Relaxed structures: P-6m2 NbN(10-10) on R-3m Ba3V2O8(0001)

10 cells of NbN(10-10) on 3 of Ba3V2O8(0001), with [0001] along [1-210]; the film is strained by +1.4% and +0.1% in the plane and −0.3% along its normal. The learned potential PET-MAD placed the film on the substrate, for up to three pairs of terminations. DFT then relaxed up to 6 Å on each side of the interface, with the rest of the substrate held and the rest of the film rigid, and the same atoms of each slab alone.

The interface (27 Ba, 50 N, 50 Nb, 72 O and 18 V atoms), relaxed in r2SCAN+rVV10:
217
Lattice="5.7508 0 0 -2.8754 14.9409 0 0 0 46.08" pbc="T T F"
Ba 2.881 4.979 6.551
Ba 0.006 9.959 6.551
Ba -2.87 14.939 6.551
O 2.853 0.064 7
O 4.268 2.442 7.01
O 1.503 2.477 7.013
O -0.022 5.044 7
O 1.392 7.423 7.01
O -1.373 7.457 7.013
O 2.853 10.025 7
O -1.483 12.403 7.01
O 1.503 12.437 7.013
V 2.876 1.658 7.601
V 0.001 6.638 7.601
V 2.876 11.618 7.601
O 2.874 4.974 9.018
O -0.001 9.954 9.018
O 2.874 14.935 9.018
Ba 0.001 3.327 9.091
Ba 2.877 8.307 9.091
Ba 0.001 13.287 9.091
O 2.877 1.642 9.313
O 0.001 6.622 9.313
O 2.877 11.602 9.313
V 0 0 10.728
V 2.875 4.98 10.728
V 0 9.961 10.728
O 0 1.615 11.295
O 1.476 4.173 11.295
O 4.274 4.173 11.295
O 2.875 6.596 11.295
O -1.399 9.153 11.295
O 1.399 9.153 11.295
O 0 11.576 11.295
O -1.476 14.133 11.295
O 1.476 14.133 11.295
Ba 2.875 1.66 11.869
Ba 0 6.64 11.869
Ba 2.875 11.621 11.869
Ba 0 3.32 13.501
Ba 2.875 8.3 13.501
Ba 0 13.281 13.501
O 1.399 0.808 14.075
O 4.352 0.808 14.075
O 2.875 3.365 14.075
O 1.476 5.788 14.075
O 4.274 5.788 14.075
O 0 8.345 14.075
O -1.399 10.768 14.075
O 1.399 10.768 14.075
O 2.875 13.325 14.075
V 0 0 14.658
V 2.875 4.98 14.658
V 0 9.961 14.658
O 0 3.32 16.103
O 2.875 8.3 16.103
O 0 13.281 16.103
Ba 2.875 1.66 16.233
Ba 0 6.64 16.233
Ba 2.875 11.621 16.233
O 0 0 16.362
O 2.875 4.98 16.362
O 0 9.961 16.362
V 0 3.32 17.807
V 2.875 8.3 17.807
V 0 13.281 17.807
O 1.399 2.512 18.39
O 4.352 2.512 18.39
O 0 4.936 18.39
O 1.476 7.493 18.39
O 4.275 7.493 18.39
O 2.875 9.916 18.39
O -1.399 12.473 18.39
O 1.399 12.473 18.39
O 0 14.896 18.39
Ba 0 0 18.965
Ba 2.875 4.98 18.965
Ba 0 9.961 18.965
Ba 2.875 1.66 20.596
Ba 0 6.64 20.596
Ba 2.875 11.621 20.596
O 0 1.705 21.17
O 1.399 4.128 21.17
O 4.352 4.128 21.17
O 2.875 6.685 21.17
O -1.476 9.108 21.17
O 1.476 9.108 21.17
O 0 11.665 21.17
O -1.399 14.089 21.17
O 1.399 14.089 21.17
V 0.001 3.322 21.74
V 2.875 8.3 21.733
V -0.002 13.282 21.735
O 2.975 1.819 23.226
O 0.015 6.768 23.178
O 2.883 11.769 23.164
Ba 0.009 9.89 23.348
O 0.016 3.381 23.448
Ba 2.882 4.91 23.377
O 2.872 8.341 23.436
O 0.02 13.334 23.439
Ba 2.809 14.868 23.38
V 2.863 1.659 24.931
V 0.009 6.663 24.886
V 2.883 11.616 24.869
O 1.382 0.959 25.391
O 4.339 5.897 25.439
O -1.524 10.716 25.402
O 1.462 10.847 25.408
O 4.132 0.683 25.516
O 1.354 5.774 25.45
O 0.073 8.23 25.55
O 2.96 13.168 25.573
O 2.963 3.211 25.653
Ba 0.019 3.357 25.927
Ba 2.897 8.296 25.908
Ba 0.008 13.22 25.913
N -1.287 7.778 28.75
N 1.624 7.777 28.747
N -1.25 13.743 28.747
N 1.599 1.806 28.767
N 4.498 1.809 28.762
N 1.597 4.773 28.769
N 4.498 4.771 28.762
N -1.265 10.762 28.784
N 1.611 10.758 28.785
N 1.588 13.738 28.753
Nb 0.171 0.305 29.314
Nb 3.048 0.306 29.343
Nb 3.047 3.288 29.302
Nb 0.171 6.274 29.32
Nb 3.047 6.273 29.342
Nb 0.17 9.264 29.316
Nb 3.045 12.257 29.32
Nb 0.175 3.288 29.413
Nb 3.048 9.276 29.397
Nb 0.173 12.245 29.396
N 1.61 0.301 31.097
N 4.484 0.302 31.096
N 1.61 3.289 31.119
N 4.484 3.289 31.118
N 1.61 6.278 31.098
N 4.484 6.277 31.097
N -1.266 9.263 31.114
N 1.608 9.262 31.114
N -1.267 12.258 31.114
N 1.61 12.257 31.115
Nb 0.172 1.79 31.942
Nb 3.047 1.795 31.936
Nb 0.171 4.787 31.943
Nb 3.047 4.783 31.936
Nb 0.171 7.769 31.933
Nb 3.047 7.768 31.942
Nb 0.171 10.757 31.944
Nb 3.047 10.762 31.944
Nb 0.171 13.752 31.942
Nb 3.047 13.751 31.933
N 1.609 1.795 33.645
N 4.484 1.795 33.645
N 1.609 4.783 33.645
N 4.484 4.783 33.645
N -1.266 7.771 33.645
N 1.609 7.771 33.645
N -1.266 10.76 33.645
N 1.609 10.76 33.645
N -1.266 13.748 33.645
N 1.609 13.748 33.645
Nb 0.171 0.301 34.49
Nb 3.047 0.301 34.49
Nb 0.171 3.289 34.49
Nb 3.047 3.289 34.49
Nb 0.171 6.277 34.49
Nb 3.047 6.277 34.49
Nb 0.171 9.265 34.49
Nb 3.047 9.265 34.49
Nb 0.171 12.254 34.49
Nb 3.047 12.254 34.49
N 1.606 0.3 36.19
N 4.481 0.3 36.19
N 1.606 3.288 36.19
N 4.481 3.288 36.19
N 1.606 6.276 36.19
N 4.482 6.276 36.19
N -1.269 9.264 36.19
N 1.606 9.264 36.19
N -1.269 12.252 36.19
N 1.606 12.252 36.19
Nb 0.17 1.794 37.044
Nb 3.046 1.794 37.044
Nb 0.17 4.782 37.044
Nb 3.046 4.782 37.044
Nb 0.17 7.77 37.044
Nb 3.046 7.77 37.044
Nb 0.17 10.758 37.044
Nb 3.046 10.758 37.044
Nb 0.17 13.747 37.044
Nb 3.046 13.747 37.044
N 1.607 1.792 38.733
N 4.482 1.792 38.733
N 1.607 4.78 38.733
N 4.482 4.78 38.733
N -1.268 7.768 38.733
N 1.607 7.768 38.733
N -1.268 10.756 38.733
N 1.607 10.756 38.733
N -1.268 13.745 38.733
N 1.607 13.745 38.733
Nb 0.171 0.299 39.548
Nb 3.046 0.299 39.548
Nb 0.171 3.287 39.548
Nb 3.046 3.287 39.548
Nb 0.171 6.275 39.548
Nb 3.046 6.275 39.548
Nb 0.171 9.264 39.548
Nb 3.046 9.264 39.548
Nb 0.171 12.252 39.548
Nb 3.046 12.252 39.548

The strained slab of P-6m2 NbN(10-10) alone (50 N and 50 Nb atoms), relaxed in r2SCAN+rVV10:
100
Lattice="5.7508 0 0 -2.8754 14.9409 0 0 0 24" pbc="T T F"
N 1.605 1.799 6.63
N 4.481 1.799 6.63
N 1.605 4.788 6.63
N 4.481 4.788 6.63
N -1.27 7.776 6.63
N 1.605 7.776 6.63
N -1.27 10.764 6.63
N 1.605 10.764 6.63
N -1.27 13.752 6.63
N 1.605 13.752 6.63
Nb 0.168 0.305 7.211
Nb 3.043 0.305 7.211
Nb 0.168 3.293 7.211
Nb 3.043 3.293 7.211
Nb 0.168 6.282 7.211
Nb 3.043 6.282 7.211
Nb 0.168 9.27 7.211
Nb 3.043 9.27 7.211
Nb 0.168 12.258 7.211
Nb 3.043 12.258 7.211
N 1.605 0.305 8.973
N 4.481 0.305 8.973
N 1.605 3.294 8.973
N 4.481 3.294 8.973
N 1.605 6.282 8.973
N 4.481 6.282 8.973
N -1.27 9.27 8.973
N 1.605 9.27 8.973
N -1.27 12.258 8.973
N 1.605 12.258 8.973
Nb 0.168 1.8 9.806
Nb 3.043 1.8 9.806
Nb 0.168 4.788 9.806
Nb 3.043 4.788 9.806
Nb 0.168 7.776 9.806
Nb 3.043 7.776 9.806
Nb 0.168 10.764 9.806
Nb 3.043 10.764 9.806
Nb 0.168 13.752 9.806
Nb 3.043 13.752 9.806
N 1.605 1.8 11.512
N 4.481 1.8 11.512
N 1.605 4.788 11.512
N 4.481 4.788 11.512
N -1.27 7.776 11.512
N 1.605 7.776 11.512
N -1.27 10.765 11.512
N 1.605 10.765 11.512
N -1.27 13.753 11.512
N 1.605 13.753 11.512
Nb 0.168 0.306 12.358
Nb 3.043 0.306 12.358
Nb 0.168 3.294 12.358
Nb 3.043 3.294 12.358
Nb 0.168 6.282 12.358
Nb 3.043 6.282 12.358
Nb 0.168 9.27 12.358
Nb 3.043 9.27 12.358
Nb 0.168 12.259 12.358
Nb 3.043 12.259 12.358
N 1.602 0.305 14.058
N 4.478 0.305 14.058
N 1.602 3.293 14.058
N 4.478 3.293 14.058
N 1.603 6.281 14.058
N 4.478 6.281 14.058
N -1.273 9.269 14.058
N 1.602 9.269 14.058
N -1.273 12.257 14.058
N 1.603 12.257 14.058
Nb 0.167 1.799 14.912
Nb 3.042 1.799 14.912
Nb 0.167 4.787 14.912
Nb 3.042 4.787 14.912
Nb 0.167 7.775 14.912
Nb 3.042 7.775 14.912
Nb 0.167 10.764 14.912
Nb 3.042 10.764 14.912
Nb 0.167 13.752 14.912
Nb 3.042 13.752 14.912
N 1.603 1.797 16.6
N 4.479 1.797 16.6
N 1.603 4.785 16.6
N 4.479 4.785 16.6
N -1.272 7.773 16.6
N 1.603 7.773 16.6
N -1.272 10.761 16.6
N 1.603 10.761 16.6
N -1.272 13.749 16.6
N 1.603 13.749 16.6
Nb 0.167 0.304 17.415
Nb 3.043 0.304 17.415
Nb 0.167 3.292 17.415
Nb 3.043 3.292 17.415
Nb 0.167 6.28 17.415
Nb 3.043 6.28 17.415
Nb 0.167 9.269 17.415
Nb 3.043 9.269 17.415
Nb 0.167 12.257 17.415
Nb 3.043 12.257 17.415
